Relaxed surfaces of Na4Al3Ge20 (Pm-3n)

Miller indices refer to the conventional cell with roughly a = 10.7 Å. A slab's termination, or an adsorbate's site, needn't be the most stable one. Unless it was free, the lattice is the bulk crystal's, which may come from another functional.

A (311) slab (24 Al, 160 Ge and 32 Na atoms), relaxed in r2SCAN+rVV10 with the first 102 atoms held:
216
Lattice="15.0876 0 0 7.5438 25.0199 0 0 0 29.5545" pbc="T T F"
Ge 10.743 8.135 11.747
Ge 15.963 15.84 11.748
Ge 7.544 3.488 11.775
Ge 9.868 17.497 11.863
Ge 15.088 11.98 12.096
Ge 16.537 19.851 12.121
Ge 9.868 4.194 12.236
Ge 4.778 15.088 12.204
Ge 10.309 15.088 12.204
Ge 8.419 24.41 12.235
Na 7.544 6.824 12.365
Ge 5.219 9.454 12.493
Ge 14.213 14.257 12.494
Ge 12.322 23.579 12.525
Ge 17.853 23.579 12.525
Ge 15.088 1.668 12.634
Ge 6.094 18.816 12.609
Ge 12.763 21.171 12.867
Ge 4.344 5.513 12.983
Ge 7.544 10.159 12.954
Ge 21.756 22.827 12.981
Al 1.886 5.118 13.169
Na 13.202 5.118 13.169
Al 3.772 11.373 13.169
Na 11.316 11.373 13.169
Na 13.202 17.628 13.169
Al 16.974 17.628 13.169
Ge 7.544 12.587 13.384
Ge 19.432 17.233 13.355
Ge 14.213 24.939 13.357
Ge 12.763 1.575 13.471
Ge 6.094 3.93 13.729
Ge 15.088 21.078 13.704
Ge 14.213 8.488 13.843
Ge 5.219 13.292 13.845
Ge 10.309 24.186 13.813
Ge 19.866 24.186 13.813
Na 7.544 15.922 13.973
Ge 4.778 7.657 14.133
Ge 10.309 7.657 14.133
Ge 9.868 18.552 14.101
Ge 15.963 23.356 14.103
Ge 1.449 2.894 14.217
Ge 15.088 10.766 14.242
Ge 9.868 5.249 14.475
Ge 15.963 6.905 14.59
Ge 10.743 14.611 14.591
Ge 7.544 19.257 14.563
Al 5.658 1.706 14.777
Na 9.43 1.706 14.777
Al 13.202 14.216 14.777
Na 16.974 14.216 14.777
Al 11.316 20.471 14.777
Na 18.859 20.471 14.777
Ge 3.199 1.311 14.963
Ge 8.419 9.017 14.965
Ge 7.544 21.685 14.992
Ge 17.412 10.673 15.079
Ge 7.544 5.156 15.313
Ge 8.993 13.028 15.337
Ge 2.765 8.264 15.421
Ge 12.322 8.264 15.421
Ge 15.963 17.586 15.452
Ge 9.868 22.39 15.453
Na 0 0 15.581
Ge 12.763 2.63 15.71
Ge 6.669 7.434 15.711
Ge 10.309 16.756 15.742
Ge 19.866 16.756 15.742
Ge 13.638 11.992 15.826
Ge 15.088 19.864 15.85
Ge 5.219 14.347 16.084
Ge 15.088 3.335 16.171
Ge 14.213 16.003 16.198
Ge 19.432 23.709 16.199
Na 3.772 4.549 16.386
Al 11.316 4.549 16.386
Na 5.658 10.804 16.386
Al 9.43 10.804 16.386
Na 13.202 23.314 16.386
Al 16.974 23.314 16.386
Ge 15.088 5.763 16.6
Ge 11.888 10.409 16.572
Ge 6.669 18.115 16.573
Ge 12.763 19.771 16.688
Ge 7.544 14.254 16.921
Ge 21.182 22.126 16.946
Ge 12.322 17.363 17.029
Ge 17.853 17.363 17.029
Ge 6.669 1.664 17.06
Ge 12.763 6.468 17.062
Na 15.088 9.098 17.19
Ge 17.412 11.728 17.318
Ge 8.419 16.532 17.32
Ge 2.765 0.834 17.35
Ge 12.322 0.834 17.35
Ge 16.537 21.09 17.434
Ge 7.544 3.942 17.459
Ge 9.868 23.445 17.692
Ge 8.419 0.081 17.806
Ge 3.199 7.787 17.808
Ge 15.088 12.433 17.779
Ge 2.271 6.922 7.289
Na 15.211 4.602 7.809
Ge 16.184 20.127 7.865
Ge 14.457 21.905 8.015
Na 13.222 0.614 8.131
Ge 14.829 10.57 8.146
Ge 15.41 24.112 8.071
Ge 1.081 1.642 8.493
Ge 17.842 24.52 8.514
Ge 15.68 8.262 8.591
Ge 8.493 6.052 8.722
Al 3.341 8.698 8.674
Al 5.488 2.638 8.77
Ge 3.141 2.962 8.786
Ge 12.727 16.022 8.843
Ge 12.068 21.847 8.801
Na 9.539 2.919 8.932
Na 11.426 9.59 8.852
Ge 17.313 22.118 8.953
Ge 2.761 5.351 9.241
Ge 17.119 10.669 9.23
Na 14.984 13.674 9.288
Na 17.433 17.366 9.3
Ge 6.283 0.413 9.384
Na 5.074 13.108 9.514
Ge 12.718 3.08 9.621
Ge 7.526 8.122 9.589
Na 9.63 19.831 9.571
Ge 6.684 4.587 9.728
Ge 12.469 5.425 9.75
Al 2.097 0.007 10.046
Ge 15.136 19.452 10.104
Ge 11.933 24.011 10.097
Ge 14.403 6.851 10.252
Ge 5.213 8.339 10.28
Ge 11.823 12.222 10.323
Ge 14.473 17.087 10.258
Ge 15.046 2.815 10.418
Ge 13.746 10.742 10.431
Al 9.492 11.938 10.427
Al 11.91 17.819 10.415
Ge 6.616 15.47 10.497
Ge 4.767 5.912 10.573
Ge 10.24 6.034 10.574
Ge 17.878 14.588 10.649
Ge 12.782 20.197 10.571
Ge 7.562 17.831 10.735
Ge 9.954 0.358 10.89
Ge 16.005 5.097 10.875
Ge 12.324 14.533 10.865
Ge 8.904 9.592 10.956
Na 14.897 22.749 11.015
Ge 18.111 21.51 11.231
Ge 17.402 12.15 11.258
Ge 7.624 1.036 11.367
Ge 8.301 13.87 11.386
Al 11.35 2.307 11.575
Al 13.207 8.57 11.573
Na 3.933 2.478 11.843
Na 16.933 8.654 11.788
Al 20.461 21.027 11.84
Na 11.297 13.453 17.691
Al 20.471 19.891 17.715
Na 9.721 20.225 17.884
Al 5.686 7.537 18.022
Al 18.912 13.611 17.973
Ge 10.191 1.729 18.172
Ge 0.752 2.068 18.189
Ge 15.165 14.877 18.184
Ge 18.113 19.426 18.344
Ge 9.842 4.069 18.419
Na 14.919 18.139 18.533
Ge 16.461 6.311 18.59
Ge 8.324 10.892 18.645
Ge 4.813 1.4 18.672
Ge 5.85 5.163 18.684
Ge 17.494 15.551 18.653
Ge 7.544 23.167 18.811
Ge 12.337 9.919 18.979
Ge 17.751 9.883 18.982
Ge 12.859 20.708 18.998
Ge 14.108 0.512 19.148
Na 18.815 22.61 19.121
Na 12.95 3.534 19.153
Al 1.945 3.994 19.203
Na 9.401 7.22 19.22
Ge 7.445 13.168 19.189
Al 11.769 22.917 19.218
Ge 12.574 7.439 19.373
Ge 4.314 3.633 19.484
Ge 6.767 9.191 19.533
Al 9.63 16.026 19.509
Ge 11.955 16.941 19.453
Ge 15.208 21.519 19.496
Ge 14.622 23.894 19.493
Ge 4.9 10.638 19.671
Ge 14.941 7.791 19.836
Ge 14.248 11.274 19.82
Ge 10.378 11.049 19.93
Ge 5.118 12.977 20
Ge 13.814 15.456 20.163
Ge 12.676 24.805 20.535
Na 17.164 12.886 20.618
Ge 17.329 18.797 20.625
Ge 16 9.772 20.807
Al 13.036 13.218 20.796
Ge 12.152 19.083 20.798
Ge 10.641 13.103 21.021
Ge 8.584 14.42 21.046
Ge 17.894 16.379 21.029
Ge 15.458 16.742 21.457
Ge 14.542 18.945 21.527
Ge 16.217 20.775 21.738
Na 5.673 15.17 21.799

A (110) slab (12 Al, 80 Ge and 16 Na atoms), relaxed in r2SCAN+rVV10 with the first 48 atoms held:
108
Lattice="10.6685 0 0 0 15.0876 0 0 0 29.4692" pbc="T T F"
Ge 3.287 0.875 11.754
Ge 7.381 0.875 11.754
Ge 2.047 6.669 11.754
Ge 8.621 6.669 11.754
Na 0 0 12.629
Ge 1.955 2.765 12.629
Ge 8.713 2.765 12.629
Ge 3.379 4.778 12.629
Ge 7.29 4.778 12.629
Na 5.334 7.544 12.629
Ge 3.379 10.309 12.629
Ge 7.29 10.309 12.629
Ge 1.955 12.322 12.629
Ge 8.713 12.322 12.629
Ge 2.047 8.419 13.504
Ge 8.621 8.419 13.504
Ge 3.287 14.213 13.504
Ge 7.381 14.213 13.504
Ge 5.334 10.743 14.079
Ge 0 11.888 14.079
Na 5.334 1.886 14.515
Na 0 5.658 14.515
Al 0 9.43 14.515
Al 5.334 13.202 14.515
Ge 1.237 2.324 14.954
Ge 9.431 2.324 14.954
Ge 4.097 5.219 14.954
Ge 6.572 5.219 14.954
Ge 1.955 0 15.395
Ge 8.713 0 15.395
Ge 3.379 7.544 15.395
Ge 7.29 7.544 15.395
Ge 5.334 8.993 15.829
Ge 0 13.638 15.829
Al 2.667 3.772 16.401
Al 8.001 3.772 16.401
Na 2.667 11.316 16.401
Na 8.001 11.316 16.401
Ge 0 8.993 16.974
Ge 5.334 13.638 16.974
Ge 3.379 0 17.408
Ge 7.29 0 17.408
Ge 1.955 7.544 17.408
Ge 8.713 7.544 17.408
Ge 4.097 2.324 17.849
Ge 6.572 2.324 17.849
Ge 1.237 5.219 17.849
Ge 9.431 5.219 17.849
Ge 1.186 9.759 7.607
Ge 9.482 9.759 7.607
Ge 4.148 12.872 7.607
Ge 6.521 12.872 7.607
Ge 5.334 1.844 8.131
Ge 0 5.699 8.131
Ge 3.734 0.012 8.328
Ge 6.935 0.012 8.328
Ge 1.601 7.532 8.328
Ge 9.068 7.532 8.328
Na 2.667 3.772 8.534
Na 8.001 3.772 8.534
Al 2.667 11.316 8.832
Al 8.001 11.316 8.832
Ge 0 1.693 9.177
Ge 5.334 5.851 9.177
Ge 1.821 0.106 9.883
Ge 8.847 0.106 9.883
Ge 3.513 7.438 9.883
Ge 7.156 7.438 9.883
Ge 4.102 9.831 10.29
Ge 6.567 9.831 10.29
Ge 1.233 12.8 10.29
Ge 9.436 12.8 10.29
Al 5.334 1.877 10.694
Al 0 5.667 10.694
Na 0 9.566 10.669
Na 5.334 13.066 10.669
Ge 0 3.186 11.187
Ge 5.334 4.358 11.187
Na 0 1.975 18.188
Na 5.334 5.569 18.188
Al 5.334 9.445 18.291
Al 0 13.187 18.291
Ge 0 10.731 18.729
Ge 5.334 11.901 18.729
Ge 3.349 8.265 19.277
Ge 7.32 8.265 19.277
Ge 1.986 14.366 19.277
Ge 8.683 14.366 19.277
Ge 2.115 10.299 19.813
Ge 8.553 10.299 19.813
Ge 3.219 12.333 19.813
Ge 7.449 12.333 19.813
Ge 3.448 2.78 20.225
Ge 7.221 2.78 20.225
Ge 1.886 4.764 20.225
Ge 8.782 4.764 20.225
Na 5.334 0.135 20.571
Na 0 7.409 20.571
Ge 2.104 0.903 21.109
Ge 8.565 0.903 21.109
Ge 3.231 6.641 21.109
Ge 7.438 6.641 21.109
Al 0 2.191 21.386
Al 5.334 5.353 21.386
Na 5.334 8.705 21.683
Na 0 13.927 21.683
Ge 5.334 2.947 21.885
Ge 0 4.597 21.885
